Relaxed structures from a DFT study of the fcc Cu(111) / D019 Al3Y(0001) junction

They can include metastable forms and reference structures, such as a clean host or a free molecule. Learned potentials proposed many of the starting structures, and made any amorphous part.

The stack (45 Al, 93 Cu and 15 Y atoms), relaxed in r2SCAN under constraints:
153
Lattice="10.9656 0 0 -5.4828 9.4965 0 0 0 33" pbc="T T F"
Cu 9.523 0.167 6.5
Cu 5.194 0.666 6.5
Cu 0.866 1.166 6.5
Cu 7.503 1.666 6.5
Cu 3.174 2.166 6.5
Cu -1.154 2.666 6.5
Cu 5.483 3.166 6.5
Cu 1.154 3.665 6.5
Cu 7.791 4.165 6.5
Cu 3.463 4.665 6.5
Cu -0.866 5.165 6.5
Cu 5.771 5.665 6.5
Cu 1.443 6.164 6.5
Cu -2.886 6.664 6.5
Cu 3.751 7.164 6.5
Cu -0.577 7.664 6.5
Cu 6.06 8.164 6.5
Cu 1.731 8.664 6.5
Cu -2.597 9.163 6.5
Cu 8.08 0.333 8.572
Cu 3.751 0.833 8.572
Cu -0.577 1.333 8.572
Cu 6.06 1.833 8.572
Cu 1.731 2.332 8.572
Cu 8.369 2.832 8.572
Cu 4.04 3.332 8.572
Cu -0.289 3.832 8.572
Cu 6.349 4.332 8.572
Cu 2.02 4.832 8.572
Cu -2.309 5.331 8.572
Cu 4.329 5.831 8.572
Cu 0 6.331 8.572
Cu 6.637 6.831 8.572
Cu 2.309 7.331 8.572
Cu -2.02 7.83 8.572
Cu 4.617 8.33 8.572
Cu 0.289 8.83 8.572
Cu -4.04 9.33 8.572
Cu 0.013 0.015 10.593
Cu 6.632 0.511 10.636
Cu 2.314 1.006 10.617
Cu 8.932 1.527 10.623
Cu 4.619 2.014 10.644
Cu 0.294 2.519 10.632
Cu 2.599 3.505 10.632
Cu -1.719 4.003 10.646
Cu 4.913 4.49 10.64
Cu 7.216 5.497 10.617
Cu 2.884 6.002 10.633
Cu 5.189 6.995 10.606
Cu 0.857 7.503 10.643
Cu -3.44 7.988 10.616
Cu 3.17 8.512 10.59
Cu -1.15 9.008 10.646
Cu 6.923 3.007 10.654
Cu 0.582 5.009 10.669
Cu -1.435 6.495 10.657
Cu 9.561 0.199 12.598
Cu 6.062 8.187 12.616
Cu 5.19 0.709 12.715
Cu 0.878 1.187 12.669
Cu 7.486 1.672 12.739
Cu 3.166 2.161 12.705
Cu -1.122 2.652 12.735
Cu 1.183 3.668 12.736
Cu 7.803 4.184 12.69
Cu 3.473 4.672 12.685
Cu 5.763 5.693 12.668
Cu 1.46 6.207 12.749
Cu -2.924 6.638 12.709
Cu 3.745 7.248 12.653
Cu -0.601 7.692 12.743
Cu 1.754 8.697 12.666
Cu -2.634 9.175 12.686
Cu 5.499 3.165 12.774
Cu -0.858 5.174 12.765
Cu 0.013 0.02 14.641
Cu 4.261 5.975 14.625
Cu 8.404 0.396 14.677
Cu 3.773 0.698 14.747
Cu 8.398 2.873 14.685
Cu -2.214 7.803 14.711
Cu 0.403 8.938 14.705
Cu 1.679 2.089 14.842
Cu 4.018 3.261 14.773
Cu -0.189 3.803 14.794
Cu 6.301 4.463 14.759
Cu 2.087 4.864 14.785
Cu 0.014 6.397 14.837
Cu 6.394 7.082 14.777
Cu 2.364 7.48 14.84
Cu -2.315 5.329 14.902
Cu 6.184 1.87 15.387
Al 4.436 8.014 16.4
Al -3.657 9.433 16.355
Y -0.913 1.731 16.799
Al 1.704 3.489 16.836
Al 7.472 3.606 16.824
Al -3.501 6.385 16.846
Al 1.885 9.361 16.782
Al 4.079 1.803 16.859
Al -0.873 4.97 16.898
Al 1.72 6.362 16.873
Y 4.558 4.899 17.093
Y -0.916 8.113 17.1
Al 1.096 1.747 19.092
Y 6.327 1.744 19.08
Al -1.95 3.517 19.122
Al 3.49 6.799 19.126
Y -4.623 8.073 19.116
Al 3.513 9.476 19.079
Al 3.411 0.41 19.163
Al 3.418 3.09 19.188
Al 6.677 4.91 19.172
Al -1.98 6.238 19.187
Al 1.19 8.1 19.179
Y 0.888 4.937 19.365
Al 7.407 0.009 21.419
Al 1.885 0.359 21.426
Al 4.297 1.731 21.438
Y -0.95 1.758 21.442
Al 7.375 3.509 21.421
Y 4.518 4.928 21.411
Al -3.593 6.293 21.441
Y -0.948 8.082 21.422
Al 4.297 8.118 21.418
Al 1.906 3.068 21.471
Al -1.249 4.899 21.477
Al 1.95 6.774 21.481
Al 3.488 0.379 23.718
Al 1.113 1.751 23.718
Y 6.352 1.751 23.718
Al 3.488 3.122 23.718
Al -1.995 3.545 23.718
Y 0.869 4.916 23.718
Al 6.596 4.916 23.718
Al -1.995 6.287 23.718
Al 3.488 6.71 23.718
Y -4.614 8.082 23.718
Al 1.113 8.082 23.718
Al 3.488 9.453 23.718
Al 1.905 0.379 25.997
Y -0.959 1.751 25.997
Al 4.28 1.751 25.997
Al 1.905 3.122 25.997
Al 7.388 3.545 25.997
Al -1.203 4.916 25.997
Y 4.524 4.916 25.997
Al -3.578 6.287 25.997
Al 1.905 6.71 25.997
Y -0.959 8.082 25.997
Al 4.28 8.082 25.997
Al 1.905 9.453 25.997

One of the parted halves (95 Cu atoms), relaxed in r2SCAN with the first 38 atoms held:
95
Lattice="10.9656 0 0 -5.4828 9.4965 0 0 0 33" pbc="T T F"
Cu 9.523 0.167 6.5
Cu 5.194 0.666 6.5
Cu 0.866 1.166 6.5
Cu 7.503 1.666 6.5
Cu 3.174 2.166 6.5
Cu -1.154 2.666 6.5
Cu 5.483 3.166 6.5
Cu 1.154 3.665 6.5
Cu 7.791 4.165 6.5
Cu 3.463 4.665 6.5
Cu -0.866 5.165 6.5
Cu 5.771 5.665 6.5
Cu 1.443 6.164 6.5
Cu -2.886 6.664 6.5
Cu 3.751 7.164 6.5
Cu -0.577 7.664 6.5
Cu 6.06 8.164 6.5
Cu 1.731 8.664 6.5
Cu -2.597 9.163 6.5
Cu 8.08 0.333 8.572
Cu 3.751 0.833 8.572
Cu -0.577 1.333 8.572
Cu 6.06 1.833 8.572
Cu 1.731 2.332 8.572
Cu 8.369 2.832 8.572
Cu 4.04 3.332 8.572
Cu -0.289 3.832 8.572
Cu 6.349 4.332 8.572
Cu 2.02 4.832 8.572
Cu -2.309 5.331 8.572
Cu 4.329 5.831 8.572
Cu 0 6.331 8.572
Cu 6.637 6.831 8.572
Cu 2.309 7.331 8.572
Cu -2.02 7.83 8.572
Cu 4.617 8.33 8.572
Cu 0.289 8.83 8.572
Cu -4.04 9.33 8.572
Cu 10.96 0.005 10.633
Cu 6.631 0.504 10.633
Cu 2.302 1.004 10.633
Cu 8.94 1.504 10.633
Cu 4.611 2.004 10.633
Cu 0.282 2.504 10.633
Cu 6.919 3.003 10.633
Cu 2.591 3.503 10.633
Cu -1.738 4.003 10.633
Cu 4.9 4.503 10.633
Cu 0.571 5.003 10.633
Cu 7.208 5.502 10.633
Cu 2.88 6.002 10.633
Cu -1.449 6.502 10.633
Cu 5.188 7.002 10.633
Cu 0.86 7.502 10.633
Cu -3.469 8.002 10.633
Cu 3.168 8.501 10.633
Cu -1.16 9.001 10.633
Cu 9.51 0.176 12.695
Cu 5.182 0.676 12.695
Cu 0.853 1.176 12.695
Cu 7.49 1.675 12.695
Cu 3.162 2.175 12.695
Cu -1.167 2.675 12.695
Cu 5.47 3.175 12.695
Cu 1.142 3.675 12.695
Cu 7.779 4.174 12.695
Cu 3.45 4.674 12.695
Cu -0.878 5.174 12.695
Cu 5.759 5.674 12.695
Cu 1.43 6.174 12.695
Cu -2.898 6.674 12.695
Cu 3.739 7.173 12.695
Cu -0.59 7.673 12.695
Cu 6.047 8.173 12.695
Cu 1.719 8.673 12.695
Cu -2.61 9.173 12.695
Cu 8.068 0.34 14.743
Cu 3.739 0.84 14.744
Cu -0.59 1.34 14.743
Cu 6.048 1.84 14.743
Cu 1.719 2.34 14.743
Cu 8.356 2.839 14.743
Cu 4.028 3.339 14.743
Cu -0.301 3.839 14.743
Cu 6.336 4.339 14.743
Cu 2.008 4.839 14.744
Cu -2.321 5.338 14.743
Cu 4.316 5.838 14.744
Cu -0.012 6.338 14.743
Cu 6.625 6.838 14.743
Cu 2.296 7.338 14.743
Cu -2.032 7.838 14.743
Cu 4.605 8.337 14.743
Cu 0.276 8.837 14.744
Cu -4.052 9.337 14.743

One of the parted halves (45 Al and 15 Y atoms), relaxed in r2SCAN with the first 24 atoms held:
60
Lattice="10.9656 0 0 -5.4828 9.4965 0 0 0 33" pbc="T T F"
Al 0.544 0.381 23.883
Al 6.027 0.804 23.883
Y 3.163 2.175 23.883
Al 8.402 2.175 23.883
Al 6.027 3.546 23.883
Al 0.544 3.97 23.883
Y -2.319 5.341 23.883
Al 2.919 5.341 23.883
Al 0.544 6.712 23.883
Al 6.027 7.135 23.883
Al -2.564 8.506 23.883
Y 3.163 8.506 23.883
Al 2.127 0.381 26.162
Al 7.61 0.804 26.162
Y -0.492 2.175 26.162
Al 5.235 2.175 26.162
Al 7.61 3.546 26.162
Al 2.127 3.97 26.162
Al -0.248 5.341 26.162
Y 4.991 5.341 26.162
Al 2.127 6.712 26.162
Al -3.355 7.135 26.162
Y -0.492 8.506 26.162
Al 5.235 8.506 26.162
Al 2.149 0.425 17.073
Al 7.629 0.767 17.071
Al 5.19 2.175 17.072
Al 7.627 3.581 17.076
Al 2.149 3.928 17.071
Al -0.285 5.34 17.072
Al 2.146 6.748 17.076
Al -3.337 7.104 17.073
Al 5.196 8.51 17.073
Y -0.494 2.175 17.201
Y 4.991 5.341 17.204
Y -0.492 8.505 17.203
Al 0.546 0.38 19.366
Al 6.03 0.806 19.367
Y 3.164 2.177 19.374
Al 8.399 2.172 19.367
Al 6.028 3.542 19.367
Al 0.547 3.971 19.367
Y -2.32 5.342 19.366
Al 2.914 5.338 19.366
Al 0.545 6.708 19.367
Al 6.03 7.14 19.368
Al -2.568 8.507 19.366
Y 3.163 8.506 19.369
Al 2.136 0.397 21.626
Al 7.621 0.789 21.626
Y -0.491 2.176 21.623
Al 5.218 2.177 21.627
Al 7.62 3.563 21.626
Al 2.137 3.956 21.627
Al -0.267 5.343 21.626
Y 4.991 5.342 21.622
Al 2.136 6.729 21.626
Al -3.344 7.12 21.627
Y -0.492 8.507 21.622
Al 5.217 8.509 21.626
